Relaxed point defects in Mg2TiBO5 (Pbam)

Each is one defect in a periodic cell, named by the atoms that it adds and removes. Nearby atoms may have rearranged, and its site needn't be the most stable one. Unless it was free, the lattice is the bulk crystal's, which may come from another functional.

One B vacancy (B15Mg32O80Ti16, net moment 1 μB), relaxed in r2SCAN+U:
143
Lattice="-9.2781 0 6.1135 -18.5563 0 0 0 -12.378 0" pbc="T T T"
Mg -18.531 -12.375 0.013
O -15.024 -11.463 0.044
O -17.527 -10.551 0.019
Mg -13.89 -9.696 0.035
Mg -9.245 -8.898 0
Mg -18.509 -8.846 0.005
O -3.626 -7.936 0.015
O -10.354 -7.177 0.009
O -8.23 -5.239 0.036
O -14.892 -4.353 0.014
Mg -9.307 -3.509 0.001
Mg -4.726 -2.709 0.002
Mg -13.996 -6.199 0.05
O -1.062 -1.783 0.083
O -3.543 -0.958 0.057
Mg -4.667 -12.357 1.528
O -20.004 -11.882 1.528
O -10.619 -11.857 1.528
Ti -16.439 -11.08 1.528
Ti -7.052 -10.939 1.528
O -12.735 -10.676 1.528
B -11.361 -10.673 1.528
B -20.668 -10.646 1.528
O -3.484 -10.608 1.528
O -19.92 -9.484 1.528
O -10.653 -9.482 1.528
O -15.298 -9.199 1.528
O -6.003 -9.111 1.528
O -17.352 -7.97 1.528
B -15.957 -7.967 1.528
O -8.098 -7.968 1.528
B -6.724 -7.922 1.528
Ti -11.706 -7.623 1.528
Ti -2.362 -7.56 1.528
O -15.235 -6.818 1.528
O -6.014 -6.731 1.528
Mg -9.275 -6.212 1.528
Mg -18.286 -6.121 1.528
O -12.546 -5.653 1.528
O -3.321 -5.624 1.528
Ti -6.886 -4.776 1.528
O -19.762 -4.478 1.528
B -11.792 -4.489 1.528
O -10.422 -4.471 1.528
B -2.565 -4.472 1.528
Ti -15.817 -3.698 1.528
O -12.454 -3.274 1.528
O -3.246 -3.232 1.528
O -17.458 -3.077 1.528
O -7.924 -2.908 1.528
O -14.886 -2.107 1.528
B -7.21 -1.726 1.528
O -5.828 -1.749 1.528
Ti -20.784 -1.447 1.528
Ti -11.47 -1.421 1.528
O -7.919 -0.531 1.528
O -17.262 -0.258 1.528
Mg -13.983 -0.122 1.528
Mg -18.531 -12.375 3.043
O -15.024 -11.463 3.013
O -17.527 -10.551 3.038
Mg -13.89 -9.696 3.022
O -22.182 -7.936 3.042
O -10.354 -7.177 3.048
Mg -13.996 -6.199 3.006
O -8.23 -5.239 3.021
O -14.892 -4.353 3.042
O -19.618 -1.783 2.973
O -22.099 -0.958 3
O -5.703 -11.409 3.065
O -8.26 -10.62 3.066
Mg -23.149 -9.653 3.061
Mg -9.245 -8.898 3.056
Mg -18.509 -8.846 3.052
O -12.915 -7.966 3.06
O -19.626 -7.153 3.076
Mg -4.66 -6.191 3.067
O -5.675 -4.427 3.082
Mg -18.608 -3.556 3.059
Mg -9.307 -3.509 3.056
Mg -13.808 -2.702 3.126
Mg -4.726 -2.709 3.054
O -10.289 -1.765 3.09
O -12.812 -0.947 3.088
Mg -9.261 0 3.066
O -17.504 -5.262 3.219
Mg -9.303 -6.206 4.542
O -21.825 -3.249 4.529
Mg -23.209 -12.371 4.59
Mg -13.931 -12.371 4.58
O -19.91 -11.855 4.551
O -10.631 -11.855 4.62
Ti -16.325 -10.938 4.58
Ti -7.047 -10.938 4.59
B -20.635 -10.659 4.576
B -11.357 -10.659 4.594
O -22.013 -10.649 4.589
O -12.735 -10.649 4.582
O -19.926 -9.474 4.584
O -10.648 -9.474 4.587
O -24.548 -9.12 4.597
O -15.27 -9.12 4.573
O -17.369 -7.971 4.606
O -8.091 -7.971 4.564
B -25.273 -7.928 4.589
B -15.994 -7.928 4.581
Ti -20.99 -7.616 4.586
Ti -11.712 -7.616 4.584
O -24.564 -6.738 4.593
O -15.286 -6.738 4.577
Mg -18.581 -6.206 4.629
O -21.863 -5.639 4.597
O -12.585 -5.639 4.573
Ti -25.476 -4.792 4.616
Ti -16.198 -4.792 4.554
B -21.134 -4.465 4.58
B -11.856 -4.465 4.59
O -19.765 -4.428 4.611
O -10.487 -4.428 4.559
O -12.547 -3.249 4.641
O -17.2 -2.898 4.584
O -7.922 -2.898 4.587
O -24.374 -1.734 4.572
B -16.479 -1.717 4.559
O -15.096 -1.734 4.598
B -7.201 -1.717 4.611
Ti -20.767 -1.415 4.571
Ti -11.489 -1.415 4.599
O -17.2 -0.521 4.564
O -7.922 -0.521 4.606
O -26.782 -5.262 5.951
Mg -23.086 -2.702 6.044
O -14.981 -11.409 6.106
O -17.538 -10.62 6.105
Mg -13.871 -9.653 6.109
O -22.193 -7.966 6.11
O -10.348 -7.153 6.094
Mg -13.938 -6.191 6.103
O -14.953 -4.427 6.088
Mg -9.33 -3.556 6.111
O -19.567 -1.765 6.08
O -22.09 -0.947 6.083
Mg -18.539 0 6.104
